Relaxed structures from a DFT study of Ge on Ga's site next to interstitial H in GaN (P63mc)

They can include metastable forms and reference structures, such as a clean host or a free molecule. Learned potentials proposed many of the starting structures, and made any amorphous part.

A periodic cell (Ga77GeHN78), relaxed in r2SCAN:
157
Lattice="11.1433 -2.7573 5.1844 -1.5919 -8.2718 10.3687 6.3676 -5.5145 -10.3687" pbc="T T T"
H 6.367 -5.433 -9.705
N 7.987 -6.446 -8.382
Ga 6.366 -7.347 -7.773
N 6.365 -7.357 -5.815
N 9.554 -7.354 -5.811
N 12.728 -7.351 -5.826
N 4.777 -4.591 -5.817
Ga 6.364 -9.195 -5.176
Ga 4.774 -6.436 -5.18
Ga 7.956 -6.438 -5.183
Ga 11.14 -6.433 -5.181
N 6.355 -9.205 -3.215
N 9.55 -9.19 -3.229
N 12.73 -9.191 -3.228
N 15.888 -9.203 -3.197
N 4.774 -6.436 -3.226
N 7.953 -6.439 -3.228
N 11.145 -6.433 -3.228
N 3.183 -3.674 -3.227
N 6.364 -3.677 -3.229
Ga 4.776 -10.148 -2.567
Ga 7.962 -10.109 -2.592
Ga 11.141 -10.108 -2.59
Ga 14.312 -10.119 -2.575
Ga 6.362 -7.362 -2.587
Ga 9.55 -7.352 -2.594
Ga 12.737 -7.354 -2.592
Ga 15.911 -7.358 -2.579
Ga 4.772 -4.597 -2.588
Ga 7.954 -4.6 -2.593
N 6.414 -12.81 -0.697
N 4.777 -10.253 -0.586
N 7.971 -10.096 -0.639
N 11.144 -10.107 -0.636
N 14.323 -10.117 -0.62
N 3.198 -7.387 -0.633
N 6.356 -7.382 -0.633
N 12.74 -7.354 -0.639
N 9.55 -7.349 -0.642
N 4.771 -4.6 -0.635
N 7.951 -4.605 -0.641
N 11.143 -4.596 -0.642
N 3.161 -1.823 -0.629
Ga 14.332 -11.956 0.013
Ga 7.991 -11.925 -0.006
Ga 11.149 -11.946 0
Ga 6.36 -9.228 0.011
Ga 9.557 -9.182 0.002
Ga 12.736 -9.192 0.007
Ga 4.775 -6.441 0.004
Ga 7.952 -6.444 0.001
Ga 11.145 -6.436 -0.007
Ga 14.326 -6.43 0.006
Ga 3.179 -3.668 0.002
Ga 6.364 -3.68 0.002
Ga 9.545 -3.683 -0.009
Ga 1.538 -0.895 0.019
Ge 4.776 -12.159 0.069
N 7.955 -11.946 1.949
N 11.146 -6.445 1.94
N 9.552 -3.675 1.942
N 9.554 -14.704 1.955
N 14.338 -11.965 1.972
N 4.775 -11.878 1.978
N 11.141 -11.946 1.954
N 3.177 -9.18 1.958
N 6.374 -9.179 1.96
N 9.551 -9.191 1.955
N 12.74 -9.198 1.96
N 1.591 -6.429 1.952
N 4.779 -6.433 1.955
N 7.964 -6.427 1.954
N 3.189 -3.679 1.956
N 6.371 -3.677 1.955
Ga 6.373 -12.873 2.605
Ga 9.55 -12.867 2.592
Ga 12.73 -12.867 2.591
Ga 4.776 -10.059 2.615
Ga 7.96 -10.107 2.597
Ga 11.143 -10.108 2.595
Ga 14.331 -10.121 2.597
Ga 9.553 -7.351 2.592
Ga 12.737 -7.357 2.593
Ga 3.182 -7.343 2.591
Ga 6.376 -7.341 2.595
Ga 1.591 -4.588 2.588
Ga 4.78 -4.595 2.594
Ga 7.967 -4.588 2.601
Ga 11.144 -4.605 2.573
Ga 3.197 -1.846 2.605
Ga 6.366 -1.838 2.588
N 14.283 -15.566 4.485
N 9.547 -12.865 4.546
N 12.722 -12.854 4.545
N 1.593 -10.109 4.544
N 7.957 -10.11 4.549
N 11.142 -10.106 4.547
N 9.548 -7.359 4.544
N 12.746 -7.37 4.546
N 3.189 -7.349 4.543
N 6.376 -7.343 4.548
N 1.592 -4.588 4.543
N 4.782 -4.592 4.547
N 11.145 -4.645 4.503
N 6.362 -12.865 4.55
N 4.776 -10.097 4.561
N 7.983 -4.574 4.554
Ga 12.704 -14.683 5.177
Ga 14.335 -11.988 5.193
Ga 4.774 -11.94 5.19
Ga 7.956 -11.947 5.187
Ga 11.135 -11.94 5.185
Ga 3.179 -9.184 5.191
Ga 6.372 -9.18 5.191
Ga 9.549 -9.19 5.185
Ga 12.746 -9.206 5.184
Ga 11.148 -6.451 5.173
Ga 1.599 -6.427 5.171
Ga 4.781 -6.43 5.185
Ga 7.969 -6.417 5.185
Ga 3.188 -3.677 5.187
Ga 6.38 -3.676 5.187
Ga 9.607 -3.651 5.203
N 12.738 -14.703 7.131
N 7.955 -11.951 7.138
N 11.141 -11.948 7.137
N 3.177 -9.19 7.142
N 6.364 -9.191 7.142
N 9.549 -9.19 7.138
N 1.606 -6.425 7.119
N 4.778 -6.432 7.138
N 7.957 -6.435 7.138
N 11.143 -6.429 7.131
Ga 0.013 -7.343 7.728
Ga 9.55 -12.866 7.775
Ga 12.734 -12.865 7.778
Ga 1.584 -10.106 7.789
Ga 4.769 -10.11 7.776
Ga 7.956 -10.111 7.773
Ga 11.144 -10.108 7.772
Ga 3.187 -7.351 7.773
Ga 6.369 -7.351 7.777
Ga 9.552 -7.348 7.772
N 4.765 -10.113 9.727
N 7.953 -10.113 9.725
N 11.148 -10.108 9.723
N 3.193 -7.352 9.728
N 9.552 -7.352 9.726
N 6.371 -7.35 9.73
Ga 9.55 -9.192 10.348
Ga 11.143 -11.948 10.361
Ga 3.171 -9.192 10.37
Ga 6.356 -9.19 10.355
N 11.144 -11.946 12.312
N 6.354 -9.184 12.302
N 9.552 -9.201 12.297
Ga 7.948 -10.1 12.911
